Relaxed surfaces of Sr4LaSe5 (I4/mmm)

Miller indices refer to the conventional cell with roughly a = 4.4 Å, c = 31.3 Å. A slab's termination, or an adsorbate's site, needn't be the most stable one. Unless it was free, the lattice is the bulk crystal's, which may come from another functional.

A (110) slab (3 La, 15 Se and 12 Sr atoms), relaxed in r2SCAN:
30
Lattice="6.2183 0 0 -3.1092 15.6155 0 0 0 21.8583" pbc="T T F"
Se 3.109 0 7.794
Se 0 3.057 7.761
Se 3.109 6.24 7.766
Se 0 9.375 7.766
Se 3.109 12.558 7.761
Sr 3.109 3.12 7.886
Sr 0 6.239 7.874
Sr 3.109 9.376 7.874
Sr 0 12.495 7.886
La 0 0 8.044
Se 0 0 10.929
La 3.109 0 10.929
Sr 0 3.101 10.929
Se 3.109 3.109 10.929
Se 0 6.24 10.929
Sr 3.109 6.237 10.929
Sr 0 9.379 10.929
Se 3.109 9.375 10.929
Se 0 12.507 10.929
Sr 3.109 12.515 10.929
La 0 0 13.814
Sr 3.109 3.12 13.972
Sr 0 6.239 13.985
Sr 3.109 9.376 13.985
Sr 0 12.495 13.972
Se 3.109 0 14.064
Se 0 3.057 14.097
Se 3.109 6.24 14.092
Se 0 9.375 14.092
Se 3.109 12.558 14.097

A (110) slab with H added as an adsorbate (1 H, 3 La, 15 Se and 12 Sr atoms), relaxed in r2SCAN with the first 20 atoms held:
31
Lattice="6.2183 0 0 -3.1092 15.6155 0 0 0 21.8583" pbc="T T F"
Se 3.109 0 6.544
Se 0 3.057 6.511
Se 3.109 6.24 6.516
Se 0 9.375 6.516
Se 3.109 12.558 6.511
Sr 3.109 3.12 6.636
Sr 0 6.239 6.624
Sr 3.109 9.376 6.624
Sr 0 12.495 6.636
La 0 0 6.794
Se 0 0 9.679
La 3.109 0 9.679
Sr 0 3.101 9.679
Se 3.109 3.109 9.679
Se 0 6.24 9.679
Sr 3.109 6.237 9.679
Sr 0 9.379 9.679
Se 3.109 9.375 9.679
Se 0 12.507 9.679
Sr 3.109 12.515 9.679
Se 3.109 -0.001 12.746
Se 0 3.09 12.779
Sr 3.109 3.13 12.797
Sr 0 6.241 12.752
Se 3.109 6.244 12.823
Se 0 9.369 12.823
Sr 3.109 9.372 12.752
Sr 0 12.483 12.796
Se 3.109 12.523 12.779
La 0 -0.001 12.891
H -3.109 15.613 15.019

A (110) slab with H added as an adsorbate (1 H, 3 La, 15 Se and 12 Sr atoms), relaxed in r2SCAN with the first 20 atoms held:
31
Lattice="6.2183 0 0 -3.1092 15.6155 0 0 0 21.8583" pbc="T T F"
Se 3.109 0 6.544
Se 0 3.057 6.511
Se 3.109 6.24 6.516
Se 0 9.375 6.516
Se 3.109 12.558 6.511
Sr 3.109 3.12 6.636
Sr 0 6.239 6.624
Sr 3.109 9.376 6.624
Sr 0 12.495 6.636
La 0 0 6.794
Se 0 0 9.679
La 3.109 0 9.679
Sr 0 3.101 9.679
Se 3.109 3.109 9.679
Se 0 6.24 9.679
Sr 3.109 6.237 9.679
Sr 0 9.379 9.679
Se 3.109 9.375 9.679
Se 0 12.507 9.679
Sr 3.109 12.515 9.679
Se 2.871 0.141 12.663
Sr 3.178 9.397 12.743
Se 3.337 12.467 12.672
Se -0.079 3.051 12.833
Sr 3.039 3.171 12.76
Sr -0.002 6.271 12.759
Se 3.107 6.256 12.825
Se 0.072 9.394 12.846
La 2.871 15.498 12.785
Sr 0.224 12.635 12.955
H 1.706 14.302 14.258
